Relaxed structures from a DFT study of CO adsorbed on W(110)

They can include metastable forms and reference structures, such as a clean host or a free molecule. Learned potentials proposed many of the starting structures, and made any amorphous part.

A slab (COW64), relaxed in rev-vdW-DF2 with the first 32 atoms held:
66
Lattice="10.9878 0 0 -3.6626 10.3594 0 0 0 22.5" pbc="T T F"
W 0 0 6
W 2.747 0 6
W 5.494 0 6
W 8.241 0 6
W -0.916 2.59 6
W 1.831 2.59 6
W 4.578 2.59 6
W 7.325 2.59 6
W -1.831 5.18 6
W 0.916 5.18 6
W 3.663 5.18 6
W 6.41 5.18 6
W -2.747 7.769 6
W 0 7.769 6
W 2.747 7.769 6
W 5.494 7.769 6
W 0.916 1.295 8.243
W 3.663 1.295 8.243
W 6.41 1.295 8.243
W 9.156 1.295 8.243
W 0 3.885 8.243
W 2.747 3.885 8.243
W 5.494 3.885 8.243
W 8.241 3.885 8.243
W -0.916 6.475 8.243
W 1.831 6.475 8.243
W 4.578 6.475 8.243
W 7.325 6.475 8.243
W -1.831 9.064 8.243
W 0.916 9.064 8.243
W 3.663 9.064 8.243
W 6.41 9.064 8.243
W 2.744 0.001 10.491
W 8.228 0.01 10.501
W 10.981 0.003 10.488
W 1.833 2.589 10.485
W 4.591 2.582 10.501
W 7.322 2.586 10.482
W 10.068 2.599 10.499
W -1.817 5.2 10.454
W 0.923 5.175 10.491
W 3.668 5.174 10.488
W 6.42 5.179 10.499
W 0 7.77 10.493
W 2.749 7.767 10.491
W 5.492 7.771 10.485
W 8.234 7.775 10.491
W 1.82 10.343 10.473
W 3.657 1.292 12.65
W -0.928 6.457 12.64
W 0.906 9.051 12.648
W 3.662 9.059 12.65
W 0.914 1.294 12.657
W 6.39 1.268 12.742
W 9.203 1.284 12.662
W 0.009 3.879 12.658
W 2.756 3.883 12.661
W 5.467 3.925 12.662
W 8.224 3.862 12.73
W 1.829 6.467 12.654
W 4.577 6.473 12.657
W 7.316 6.481 12.658
W -1.838 9.06 12.654
W 6.404 9.072 12.661
C 7.396 2.691 14.116
O 6.802 1.85 14.85

A slab (COW64), relaxed in rev-vdW-DF2 with the first 32 atoms held:
66
Lattice="10.9878 0 0 -3.6626 10.3594 0 0 0 22.5" pbc="T T F"
W 0 0 6
W 2.747 0 6
W 5.494 0 6
W 8.241 0 6
W -0.916 2.59 6
W 1.831 2.59 6
W 4.578 2.59 6
W 7.325 2.59 6
W -1.831 5.18 6
W 0.916 5.18 6
W 3.663 5.18 6
W 6.41 5.18 6
W -2.747 7.769 6
W 0 7.769 6
W 2.747 7.769 6
W 5.494 7.769 6
W 0.916 1.295 8.243
W 3.663 1.295 8.243
W 6.41 1.295 8.243
W 9.156 1.295 8.243
W 0 3.885 8.243
W 2.747 3.885 8.243
W 5.494 3.885 8.243
W 8.241 3.885 8.243
W -0.916 6.475 8.243
W 1.831 6.475 8.243
W 4.578 6.475 8.243
W 7.325 6.475 8.243
W -1.831 9.064 8.243
W 0.916 9.064 8.243
W 3.663 9.064 8.243
W 6.41 9.064 8.243
W -1.808 5.203 10.446
W 2.742 0.002 10.493
W 8.232 0.005 10.497
W 10.978 0.004 10.492
W -0.919 2.597 10.494
W 1.827 2.592 10.482
W 4.582 2.59 10.506
W 7.321 2.584 10.482
W 0.924 5.178 10.486
W 3.673 5.171 10.495
W 6.422 5.173 10.504
W 0.003 7.773 10.494
W 2.75 7.767 10.49
W 5.491 7.767 10.489
W 8.234 7.775 10.492
W 1.829 10.345 10.48
W 3.626 1.282 12.634
W -0.918 6.465 12.635
W 7.324 6.492 12.65
W 0.892 1.291 12.662
W 6.412 1.258 12.701
W 9.178 1.276 12.678
W 0.011 3.874 12.659
W 2.713 3.873 12.664
W 5.415 3.889 12.722
W 8.249 3.902 12.686
W 4.585 6.449 12.659
W 1.833 6.472 12.654
W -1.838 9.056 12.658
W 0.91 9.055 12.654
W 3.653 9.075 12.66
W 6.397 9.074 12.662
C 7.137 2.977 14.023
O 6.071 2.52 14.584

A slab (COW64), relaxed in rev-vdW-DF2 with the first 32 atoms held:
66
Lattice="10.9878 0 0 -3.6626 10.3594 0 0 0 22.5" pbc="T T F"
W 0 0 6
W 2.747 0 6
W 5.494 0 6
W 8.241 0 6
W -0.916 2.59 6
W 1.831 2.59 6
W 4.578 2.59 6
W 7.325 2.59 6
W -1.831 5.18 6
W 0.916 5.18 6
W 3.663 5.18 6
W 6.41 5.18 6
W -2.747 7.769 6
W 0 7.769 6
W 2.747 7.769 6
W 5.494 7.769 6
W 0.916 1.295 8.243
W 3.663 1.295 8.243
W 6.41 1.295 8.243
W 9.156 1.295 8.243
W 0 3.885 8.243
W 2.747 3.885 8.243
W 5.494 3.885 8.243
W 8.241 3.885 8.243
W -0.916 6.475 8.243
W 1.831 6.475 8.243
W 4.578 6.475 8.243
W 7.325 6.475 8.243
W -1.831 9.064 8.243
W 0.916 9.064 8.243
W 3.663 9.064 8.243
W 6.41 9.064 8.243
W 2.745 0.001 10.489
W 5.489 0.004 10.493
W 10.979 0.006 10.499
W -0.902 2.596 10.474
W 1.836 2.587 10.487
W 4.579 2.59 10.485
W 7.336 2.583 10.496
W 0.916 5.18 10.492
W 3.663 5.179 10.49
W 6.41 5.179 10.485
W 9.151 5.183 10.493
W 0.001 7.769 10.494
W 2.747 7.769 10.492
W 5.498 7.766 10.487
W 8.239 7.771 10.489
W 4.577 10.345 10.474
W 0.017 3.882 12.641
W 5.493 3.885 12.649
W 3.671 9.049 12.641
W 0.922 1.292 12.664
W 3.655 1.296 12.66
W 6.385 1.292 12.65
W 9.161 1.292 12.742
W 2.749 3.885 12.656
W 8.235 3.909 12.65
W -0.917 6.478 12.657
W 1.829 6.476 12.662
W 4.579 6.473 12.656
W 7.322 6.482 12.66
W -1.828 9.062 12.659
W 0.912 9.065 12.657
W 6.415 9.059 12.664
C 8.372 1.847 14.522
O 7.992 2.114 15.6

A slab (COW64), relaxed in rev-vdW-DF2 with the first 32 atoms held:
66
Lattice="10.9878 0 0 -3.6626 10.3594 0 0 0 22.5" pbc="T T F"
W 0 0 6
W 2.747 0 6
W 5.494 0 6
W 8.241 0 6
W -0.916 2.59 6
W 1.831 2.59 6
W 4.578 2.59 6
W 7.325 2.59 6
W -1.831 5.18 6
W 0.916 5.18 6
W 3.663 5.18 6
W 6.41 5.18 6
W -2.747 7.769 6
W 0 7.769 6
W 2.747 7.769 6
W 5.494 7.769 6
W 0.916 1.295 8.243
W 3.663 1.295 8.243
W 6.41 1.295 8.243
W 9.156 1.295 8.243
W 0 3.885 8.243
W 2.747 3.885 8.243
W 5.494 3.885 8.243
W 8.241 3.885 8.243
W -0.916 6.475 8.243
W 1.831 6.475 8.243
W 4.578 6.475 8.243
W 7.325 6.475 8.243
W -1.831 9.064 8.243
W 0.916 9.064 8.243
W 3.663 9.064 8.243
W 6.41 9.064 8.243
W 0.001 0 10.492
W 2.747 0 10.489
W 5.494 -0.001 10.485
W 8.235 0.003 10.493
W -0.915 2.589 10.494
W 1.831 2.589 10.492
W 4.582 2.586 10.486
W 7.324 2.591 10.489
W 0.911 5.184 10.493
W 3.661 5.165 10.474
W 6.401 5.186 10.499
W 9.154 5.181 10.489
W -2.742 7.767 10.486
W 0.001 7.769 10.485
W 2.757 7.762 10.496
W 5.507 7.775 10.474
W 2.756 3.869 12.641
W 0.914 9.065 12.649
W 6.426 9.061 12.641
W 0.913 1.297 12.662
W 3.663 1.294 12.656
W 6.405 1.303 12.66
W 9.155 1.299 12.657
W -0.004 3.885 12.657
W 5.499 3.88 12.664
W 8.243 3.883 12.659
W -0.925 6.476 12.66
W 1.806 6.472 12.65
W 4.581 6.471 12.742
W 7.331 6.471 12.664
W -1.83 9.065 12.656
W 3.656 9.089 12.65
C 3.771 7.022 14.514
O 3.381 7.285 15.589

A slab (COW64), relaxed in rev-vdW-DF2 with the first 32 atoms held:
66
Lattice="10.9878 0 0 -3.6626 10.3594 0 0 0 22.5" pbc="T T F"
W 0 0 6
W 2.747 0 6
W 5.494 0 6
W 8.241 0 6
W -0.916 2.59 6
W 1.831 2.59 6
W 4.578 2.59 6
W 7.325 2.59 6
W -1.831 5.18 6
W 0.916 5.18 6
W 3.663 5.18 6
W 6.41 5.18 6
W -2.747 7.769 6
W 0 7.769 6
W 2.747 7.769 6
W 5.494 7.769 6
W 0.916 1.295 8.243
W 3.663 1.295 8.243
W 6.41 1.295 8.243
W 9.156 1.295 8.243
W 0 3.885 8.243
W 2.747 3.885 8.243
W 5.494 3.885 8.243
W 8.241 3.885 8.243
W -0.916 6.475 8.243
W 1.831 6.475 8.243
W 4.578 6.475 8.243
W 7.325 6.475 8.243
W -1.831 9.064 8.243
W 0.916 9.064 8.243
W 3.663 9.064 8.243
W 6.41 9.064 8.243
W -0.001 0.001 10.485
W 2.747 0 10.49
W 5.493 0 10.492
W 1.83 2.59 10.485
W 4.573 2.592 10.486
W 7.312 2.584 10.474
W 10.062 2.597 10.496
W -1.83 5.194 10.474
W 0.92 5.175 10.493
W 3.664 5.179 10.489
W 6.418 5.173 10.499
W 0 7.77 10.492
W 2.746 7.77 10.494
W 5.495 7.768 10.489
W 8.237 7.774 10.487
W 4.584 10.356 10.493
W 0.916 1.294 12.649
W 6.392 1.298 12.641
W -0.924 6.489 12.641
W 3.661 1.295 12.656
W 9.163 1.271 12.65
W 0.025 3.887 12.65
W 2.755 3.884 12.66
W 5.487 3.888 12.664
W 8.236 3.888 12.742
W 1.835 6.474 12.658
W 4.575 6.477 12.659
W 7.32 6.479 12.664
W -1.832 9.066 12.656
W 0.918 9.063 12.662
W 3.664 9.061 12.657
W 6.413 9.057 12.66
C 9.02 3.322 14.521
O 9.396 3.049 15.599
